Relaxed structures: Fm-3m Au(111) on Pnma CaH2(011)

12 cells of Au(111) on 2 of CaH2(011), with [10-1] along [100]; the film is strained by +1.2% and +1.1% in the plane and −1.6% along its normal. The learned potential PET-MAD placed the film on the substrate, for up to three pairs of terminations. DFT then relaxed up to 6 Å on each side of the interface, with the rest of the substrate held and the rest of the film rigid, and the same atoms of each slab alone.

The interface (Au60Ca48H96), relaxed in r2SCAN+rVV10:
204
Lattice="5.8846 0 0 0 15.2699 0 0 0 43.2" pbc="T T F"
H 5.413 2.23 7.119
H 3.401 6.04 7.122
H 5.413 9.865 7.119
H 3.401 13.674 7.122
H 2.017 0.599 7.6
H 0.926 4.416 7.598
H 2.017 8.234 7.6
H 0.926 12.051 7.598
Ca 4.273 0.44 7.851
Ca 4.554 4.259 7.851
Ca 4.273 8.075 7.851
Ca 4.554 11.894 7.851
Ca 1.358 2.46 8.614
Ca 1.585 6.278 8.614
Ca 1.358 10.095 8.614
Ca 1.585 13.913 8.614
H 3.586 2.398 8.743
H 5.243 6.22 8.742
H 3.586 10.033 8.743
H 5.243 13.855 8.742
H 0.002 0.917 9.663
H 2.94 4.734 9.656
H 0.002 8.552 9.663
H 2.94 12.369 9.656
H 3.139 0.016 10.016
H 5.687 3.834 10.01
H 3.139 7.651 10.016
H 5.687 11.469 10.01
H 2.047 2.345 10.784
H 0.897 6.162 10.784
H 2.047 9.98 10.784
H 0.897 13.796 10.784
Ca 4.296 2.132 10.915
Ca 4.53 5.95 10.916
Ca 4.296 9.767 10.915
Ca 4.53 13.585 10.916
Ca 1.392 0.461 11.768
Ca 1.551 4.279 11.769
Ca 1.392 8.096 11.768
Ca 1.551 11.914 11.769
H 5.027 0.241 11.938
H 3.801 4.057 11.937
H 5.027 7.876 11.938
H 3.801 11.692 11.937
H 0.158 2.591 12.682
H 2.784 6.408 12.682
H 0.158 10.226 12.682
H 2.784 14.043 12.682
H 3.101 1.701 13.148
H 5.726 5.518 13.148
H 3.101 9.336 13.148
H 5.726 13.153 13.148
H 0.845 0.217 13.925
H 2.097 4.034 13.925
H 0.845 7.852 13.925
H 2.097 11.669 13.925
Ca 4.352 3.793 14.052
Ca 4.475 7.61 14.052
Ca 4.352 11.428 14.052
Ca 4.475 15.245 14.052
Ca 1.41 2.143 14.916
Ca 1.533 5.96 14.916
Ca 1.41 9.777 14.916
Ca 1.533 13.595 14.916
H 5.04 1.901 15.042
H 3.787 5.719 15.042
H 5.04 9.536 15.042
H 3.787 13.354 15.042
H 2.784 0.417 15.82
H 0.158 4.235 15.82
H 2.784 8.052 15.82
H 0.158 11.87 15.82
H 3.101 3.345 16.286
H 5.726 7.162 16.286
H 3.101 10.98 16.286
H 5.726 14.797 16.286
H 0.845 1.861 17.064
H 2.097 5.678 17.064
H 0.845 9.495 17.064
H 2.097 13.313 17.064
Ca 4.475 1.619 17.19
Ca 4.352 5.437 17.19
Ca 4.475 9.254 17.19
Ca 4.352 13.072 17.19
Ca 1.41 3.787 18.054
Ca 1.533 7.604 18.054
Ca 1.41 11.422 18.054
Ca 1.533 15.239 18.054
H 5.04 3.545 18.181
H 3.787 7.363 18.181
H 5.04 11.18 18.181
H 3.787 14.998 18.181
H 2.784 2.061 18.958
H 0.158 5.879 18.958
H 2.784 9.696 18.958
H 0.158 13.514 18.958
H 5.726 1.171 19.424
H 3.101 4.989 19.424
H 5.726 8.806 19.424
H 3.101 12.624 19.424
H 0.862 3.513 20.2
H 2.106 7.34 20.153
H 0.842 11.144 20.205
H 2.086 14.968 20.22
Ca 4.493 3.285 20.334
Ca 4.345 7.11 20.318
Ca 4.47 10.915 20.32
Ca 4.344 14.753 20.336
Ca 1.562 1.639 21.196
Ca 1.401 5.467 21.159
Ca 1.529 9.228 21.158
Ca 1.387 13.062 21.171
H 5.035 5.215 21.285
H 3.773 9.046 21.297
H 5.01 12.851 21.308
H 3.823 1.396 21.356
H 0.191 7.551 21.963
H 2.796 3.733 22.127
H 2.766 11.365 22.135
H 0.154 15.17 22.168
H 3.018 6.711 22.445
H 5.779 2.798 22.539
H 5.654 10.497 22.58
H 3.133 14.319 22.575
H 2.223 1.389 23.339
H 0.819 5.154 23.321
H 2.055 9.017 23.34
H 0.766 12.808 23.298
Ca 4.461 5.071 23.422
Ca 4.261 8.787 23.458
Ca 4.418 12.589 23.454
Ca 4.412 1.159 23.554
H 5.034 6.946 24.077
Ca 1.563 3.292 24.242
Ca 1.258 7.128 24.229
Ca 1.477 10.92 24.247
Ca 1.419 14.759 24.193
H 4.038 3.176 24.574
H 3.743 10.76 24.611
H 5.101 14.288 24.764
H 0.367 1.353 24.878
H 2.807 5.572 24.907
H 0.007 8.996 25.027
H 2.546 12.999 24.958
Au 4.544 3.397 26.293
Au 3.874 10.926 26.422
Au 5.284 13.58 26.4
Au 3.18 6.036 26.529
Au 3.211 0.89 26.621
Au 0.32 1.07 26.62
Au 5.287 8.39 26.554
Au 0.187 5.694 26.696
Au 2.264 8.662 26.745
Au 2.392 13.428 26.654
Au 0.732 11.103 26.94
Au 1.781 3.462 27.017
Au 4.787 6.982 28.911
Au 4.937 12.085 28.938
Au 0.539 14.536 28.87
Au 4.878 1.83 28.965
Au 3.468 4.378 29.019
Au 1.911 6.85 28.977
Au 3.555 9.574 29.025
Au 3.513 14.554 28.989
Au 1.949 1.722 29.11
Au 0.571 9.373 29.101
Au 2.07 12.042 29.118
Au 0.398 4.37 29.156
Au 1.973 0.125 31.36
Au 4.916 0.125 31.36
Au 0.502 2.67 31.36
Au 3.445 2.67 31.36
Au 1.973 5.215 31.36
Au 4.916 5.215 31.36
Au 0.502 7.76 31.36
Au 3.445 7.76 31.36
Au 1.973 10.305 31.36
Au 4.916 10.305 31.36
Au 0.502 12.85 31.36
Au 3.445 12.85 31.36
Au 0.502 0.977 33.69
Au 3.445 0.977 33.69
Au 1.974 3.522 33.69
Au 4.916 3.522 33.69
Au 0.502 6.067 33.69
Au 3.445 6.067 33.69
Au 1.974 8.612 33.69
Au 4.916 8.612 33.69
Au 0.502 11.157 33.69
Au 3.445 11.157 33.69
Au 1.974 13.702 33.69
Au 4.916 13.702 33.69
Au 1.975 1.824 36.072
Au 4.917 1.824 36.072
Au 0.503 4.369 36.072
Au 3.446 4.369 36.072
Au 1.975 6.914 36.072
Au 4.917 6.914 36.072
Au 0.503 9.459 36.072
Au 3.446 9.459 36.072
Au 1.975 12.004 36.072
Au 4.917 12.004 36.072
Au 0.503 14.549 36.072
Au 3.446 14.549 36.072

The strained slab of Fm-3m Au(111) alone (Au60), relaxed in r2SCAN+rVV10:
60
Lattice="5.8846 0 0 0 15.2699 0 0 0 23.04" pbc="T T F"
Au 0.503 0.969 6.849
Au 3.446 0.968 6.849
Au 1.975 3.514 6.849
Au 4.917 3.514 6.849
Au 0.504 6.06 6.849
Au 3.446 6.059 6.849
Au 1.976 8.604 6.849
Au 4.919 8.604 6.849
Au 0.505 11.149 6.848
Au 3.446 11.149 6.849
Au 1.975 13.694 6.849
Au 4.917 13.693 6.849
Au 1.974 1.825 9.203
Au 4.917 1.825 9.203
Au 0.503 4.371 9.203
Au 3.446 4.37 9.203
Au 1.975 6.915 9.203
Au 4.917 6.915 9.203
Au 0.504 9.46 9.203
Au 3.446 9.46 9.203
Au 1.975 12.005 9.203
Au 4.918 12.005 9.203
Au 0.503 14.55 9.203
Au 3.446 14.55 9.203
Au 1.975 0.124 11.523
Au 4.918 0.124 11.523
Au 0.504 2.669 11.523
Au 3.446 2.669 11.523
Au 1.975 5.214 11.523
Au 4.918 5.214 11.523
Au 0.504 7.759 11.523
Au 3.446 7.759 11.523
Au 1.975 10.304 11.523
Au 4.918 10.304 11.523
Au 0.504 12.849 11.523
Au 3.446 12.849 11.523
Au 0.504 0.975 13.853
Au 3.446 0.975 13.853
Au 1.975 3.52 13.853
Au 4.918 3.52 13.853
Au 0.504 6.065 13.853
Au 3.446 6.065 13.853
Au 1.975 8.61 13.853
Au 4.918 8.61 13.853
Au 0.504 11.155 13.853
Au 3.446 11.155 13.853
Au 1.975 13.7 13.853
Au 4.918 13.7 13.853
Au 1.976 1.822 16.235
Au 4.919 1.822 16.235
Au 0.505 4.367 16.235
Au 3.447 4.367 16.235
Au 1.976 6.912 16.235
Au 4.919 6.912 16.235
Au 0.505 9.457 16.235
Au 3.447 9.457 16.235
Au 1.976 12.002 16.235
Au 4.919 12.002 16.235
Au 0.505 14.547 16.235
Au 3.447 14.547 16.235
